Relaxed surfaces of InGa3O6 (Cm)

Miller indices refer to the conventional cell with roughly a = 12.6 Å, b = 3.1 Å, c = 5.9 Å, beta = 103.0°. A slab's termination, or an adsorbate's site, needn't be the most stable one. Unless it was free, the lattice is the bulk crystal's, which may come from another functional.

A (100) slab (9 Ga, 3 In and 18 O atoms), relaxed in r2SCAN with the first 12 atoms held:
30
Lattice="3.1321 0 0 0 5.9378 0 0 0 30.8154" pbc="T T F"
O 0 5.91 11.391
O 1.566 4.663 13.297
O 1.566 1.629 13.438
In 0 0.234 13.565
Ga 1.566 3.165 14.415
O 0 3.241 15.408
O 0 0.176 15.683
Ga 1.566 0.217 16.664
O 1.566 1.906 17.404
Ga 0 3.077 17.366
O 1.566 4.491 17.518
O 0 3.245 19.424
O 0 0.239 7.236
O 0 3.044 7.253
In 1.566 1.64 7.484
Ga 0 4.616 8.227
O 1.566 4.628 9.245
O 1.566 1.621 9.595
Ga 0 1.649 10.557
Ga 1.566 4.5 11.207
O 0 3.337 11.299
O 0 0.175 19.543
In 1.566 4.731 19.709
Ga 0 1.723 20.469
O 1.566 1.798 21.454
O 1.566 4.71 21.864
Ga 0 4.725 22.872
Ga 1.566 1.768 23.355
O 0 0.513 23.61
O 0 3.011 23.639

A (010) slab (21 Ga, 7 In and 42 O atoms), relaxed in r2SCAN:
70
Lattice="5.9378 0 0 -2.8374 12.2541 0 0 0 23.7363" pbc="T T F"
O 3.464 2.566 6.399
O 2.849 10.315 6.957
In 3.077 4.404 7.06
O -0.015 9.75 7.101
O 0.586 1.897 7.224
O -0.001 6.157 7.223
O 2.947 6.362 7.151
Ga 4.766 1.912 7.421
Ga -1.487 10.761 7.418
Ga -0.046 7.912 7.581
In 1.534 10.479 8.515
O 4.386 0.44 8.57
O 4.567 3.871 8.636
O 1.643 3.95 8.69
Ga 0.105 5.041 8.657
Ga 2.975 7.232 8.72
O -1.163 12.048 8.715
Ga 1.374 1.791 8.846
O -1.356 8.143 8.925
O 1.367 8.199 8.871
O 2.899 10.404 10.198
Ga 4.43 1.102 10.286
O 0.179 1.86 10.336
O 2.759 1.987 10.262
In 3.118 4.156 10.254
O 0.064 5.999 10.3
O 2.972 6.249 10.312
O 0.13 10.079 10.288
Ga -1.388 11.146 10.332
Ga -0.044 8 10.376
O 4.332 0.187 11.868
Ga 1.349 1.877 11.868
O 1.581 3.883 11.868
O 4.463 3.996 11.868
Ga 0.071 4.995 11.868
Ga 3.024 7.221 11.868
O -1.271 8.083 11.868
O 1.366 8.131 11.868
In 1.629 10.317 11.868
O -1.316 12.17 11.868
O 0.179 1.86 13.4
O 0.064 5.999 13.436
O 2.972 6.249 13.424
Ga -0.044 8 13.36
O 0.13 10.079 13.448
Ga -1.388 11.146 13.405
Ga 4.43 1.102 13.451
O 2.759 1.987 13.474
In 3.118 4.156 13.482
O 2.899 10.404 13.538
O -1.356 8.143 14.811
Ga 1.374 1.791 14.891
O 1.367 8.199 14.865
O 1.643 3.95 15.046
Ga 2.975 7.232 15.016
O -1.163 12.048 15.021
O 4.567 3.871 15.1
Ga 0.105 5.041 15.079
O 4.386 0.44 15.166
In 1.534 10.479 15.221
Ga -0.046 7.912 16.155
Ga 4.766 1.912 16.315
Ga -1.487 10.761 16.318
O 0.586 1.897 16.513
O -0.001 6.157 16.514
O 2.947 6.362 16.585
O -0.015 9.75 16.635
In 3.077 4.404 16.676
O 2.849 10.315 16.779
O 3.464 2.566 17.337

A (20-1) slab (9 Ga, 3 In and 18 O atoms), relaxed in r2SCAN with the first 10 atoms held:
30
Lattice="3.1321 0 0 1.566 7.6133 0 0 0 27.6049" pbc="T T F"
Ga 1.566 0.477 11.949
O 3.132 1.29 12.498
O 1.566 4.072 12.747
O 3.132 6.492 12.868
In 3.132 2.961 13.802
Ga 1.566 5.827 13.834
O 3.132 4.866 14.881
O 1.566 2.235 15
O 1.566 7.306 15.128
Ga 1.566 0.537 15.656
O 3.132 4.897 7.228
Ga 1.566 4.168 7.818
O 3.132 0.106 7.941
O 1.566 2.441 8.251
In 3.132 6.61 8.651
Ga 3.132 1.616 9.076
O 1.566 5.27 9.536
O 1.566 0.621 10.132
O 3.132 3.085 10.43
Ga 1.566 3.949 10.875
Ga 3.132 4.671 16.746
O 1.566 5.498 17.225
O 1.566 0.575 17.5
O 3.132 3.296 18.002
In 1.566 7.079 18.677
Ga 1.566 2.087 18.872
O 3.132 1.303 19.618
O 3.132 6.094 19.658
Ga 3.132 4.311 19.766
O 1.566 3.541 20.247

A (40-1) slab (12 Ga, 4 In and 24 O atoms), relaxed in r2SCAN with the first 12 atoms held:
40
Lattice="3.1321 0 0 1.566 12.1197 0 0 0 26.8433" pbc="T T F"
O 3.132 10.536 11.596
O 1.566 5.525 12.323
O 3.132 0.562 12.785
In 3.132 4.089 12.854
Ga 3.132 9.532 13.174
O 3.132 7.701 13.389
Ga 1.566 1.129 13.603
O 1.566 2.949 13.67
Ga 1.566 6.71 14.014
O 1.566 10.063 13.999
O 3.132 5.413 14.597
O 1.566 0.402 15.325
O 1.566 5.703 7.533
O 3.132 8.384 7.621
Ga 1.566 7.489 7.884
Ga 3.132 4.648 8.273
O 1.566 3.478 8.571
O 1.566 10.834 9.342
In 3.132 9.563 9.586
O 3.132 5.667 9.878
O 1.566 7.963 9.887
Ga 1.566 2.528 10.178
O 1.566 0.754 10.446
Ga 1.566 6.275 10.646
O 3.132 3.141 10.967
Ga 1.566 11.846 10.998
O 1.566 7.505 15.766
In 1.566 11.057 15.927
Ga 3.132 4.452 16.179
Ga 3.132 8.078 16.607
O 3.132 9.866 16.604
O 3.132 2.733 16.866
O 1.566 4.989 16.985
Ga 1.566 1.266 17.222
O 3.132 0.275 17.573
O 3.132 7.357 18.319
In 1.566 6.059 18.801
Ga 3.132 3.109 18.853
O 1.566 2.213 19.039
O 3.132 4.816 19.522
